Relaxed surfaces of GaN2Al (P3m1)

Miller indices refer to the conventional cell with roughly a = 3.1 Å, c = 5.1 Å. A slab's termination, or an adsorbate's site, needn't be the most stable one. Unless it was free, the lattice is the bulk crystal's, which may come from another functional.

A (10-10) slab (6 Al, 6 Ga and 12 N atoms), relaxed in r2SCAN with the first 8 atoms held:
24
Lattice="3.1435 0 0 0 5.0932 0 0 0 28.459" pbc="T T F"
N 1.572 1.95 12.415
Ga 1.572 5.082 12.415
Al 0 2.525 13.322
N 0 4.419 13.322
N 0 1.95 15.137
Ga 0 5.082 15.137
Al 1.572 2.525 16.044
N 1.572 4.419 16.044
N 1.572 1.918 7.074
Ga 1.572 0.12 7.203
Al 0 2.495 7.817
N 0 4.383 7.84
Ga 0 0.006 9.719
N 0 1.95 9.711
Al 1.572 2.514 10.59
N 1.572 4.413 10.589
N 1.572 1.943 17.858
Ga 1.572 5.063 17.882
Al 0 2.534 18.718
N 0 4.418 18.785
N 0 1.927 20.576
Ga 0 5.05 20.706
Al 1.572 2.669 21.2
N 1.572 4.409 21.509

A (11-20) slab (7 Al, 7 Ga and 14 N atoms), relaxed in r2SCAN:
28
Lattice="5.0932 0 0 0 5.4446 0 0 0 23.3704" pbc="T T F"
N 4.386 1.791 6.919
N 1.898 3.612 7.039
Ga 0.079 3.45 7.14
Al 2.63 1.981 7.192
N 1.934 0.909 8.547
Ga 5.067 0.896 8.471
N 4.4 4.539 8.515
Al 2.507 4.555 8.512
Al 2.518 1.828 10.13
N 4.415 1.81 10.097
N 1.946 3.645 10.12
Ga 5.077 3.631 10.118
N 1.941 0.915 11.685
Ga 5.071 0.917 11.685
Al 2.516 4.547 11.685
N 4.411 4.544 11.685
Al 2.518 1.828 13.24
N 1.946 3.645 13.25
N 4.415 1.81 13.273
Ga 5.077 3.631 13.252
N 1.934 0.909 14.824
Ga 5.067 0.896 14.9
N 4.4 4.539 14.855
Al 2.507 4.555 14.859
Al 2.63 1.981 16.179
Ga 0.079 3.45 16.23
N 1.898 3.612 16.331
N 4.386 1.791 16.451

A (01-13) slab (16 Al, 16 Ga and 32 N atoms), relaxed in r2SCAN with the first 28 atoms held:
64
Lattice="6.2869 0 0 -1.5717 9.625 0 0 0 24.4214" pbc="T T F"
N 0 4.112 10.025
N 3.143 4.112 10.025
Al 1.572 5.186 10.017
Al 4.715 5.186 10.017
Ga 1.572 0.764 10.249
Ga 4.715 0.764 10.249
N 0 1.183 11.292
N 3.143 1.183 11.292
N 1.572 6.422 11.465
N 4.715 6.422 11.465
Al 0 7.496 11.458
Al 3.143 7.496 11.458
Ga 0 3.074 11.689
Ga 3.143 3.074 11.689
N 1.572 3.493 12.732
N 4.715 3.493 12.732
Al 0 0.181 12.898
Al 3.143 0.181 12.898
N 0 8.732 12.906
N 3.143 8.732 12.906
Ga 1.572 5.384 13.13
Ga 4.715 5.384 13.13
N 0 5.803 14.173
N 3.143 5.803 14.173
N 0 1.417 14.347
N 3.143 1.417 14.347
Al 1.572 2.491 14.339
Al 4.715 2.491 14.339
N 0.8 3.856 7.032
N 2.345 3.854 7.03
N 1.58 9.25 7.19
N 4.707 9.224 7.185
Al 1.567 0.403 7.381
Al 4.719 0.445 7.359
Ga 0.095 5.499 7.545
Ga 3.05 5.496 7.542
N 4.715 6.09 8.257
N 1.575 6.284 8.421
N 4.718 1.953 8.471
Al 0.092 2.876 8.53
Al 3.053 2.872 8.526
N 1.57 1.758 8.642
Ga 4.715 8.066 8.712
Ga 1.571 8.145 8.763
N -0.021 8.473 9.819
N 3.164 8.495 9.812
Ga 0.007 7.716 14.591
Ga 3.137 7.714 14.585
N 4.712 8.146 15.619
N 1.575 8.166 15.62
N 1.576 3.749 15.787
N 4.711 3.75 15.788
Al 0.001 4.822 15.815
Al 3.142 4.791 15.822
Ga -0.001 0.382 16.117
Ga 3.144 0.448 16.105
Al 1.576 6.907 16.984
Al 4.711 6.892 16.99
N 1.591 0.85 17.062
N 4.695 0.851 17.064
N 0.003 6.09 17.166
N 3.14 6.065 17.178
Ga 1.197 2.617 17.352
Ga 5.09 2.618 17.352
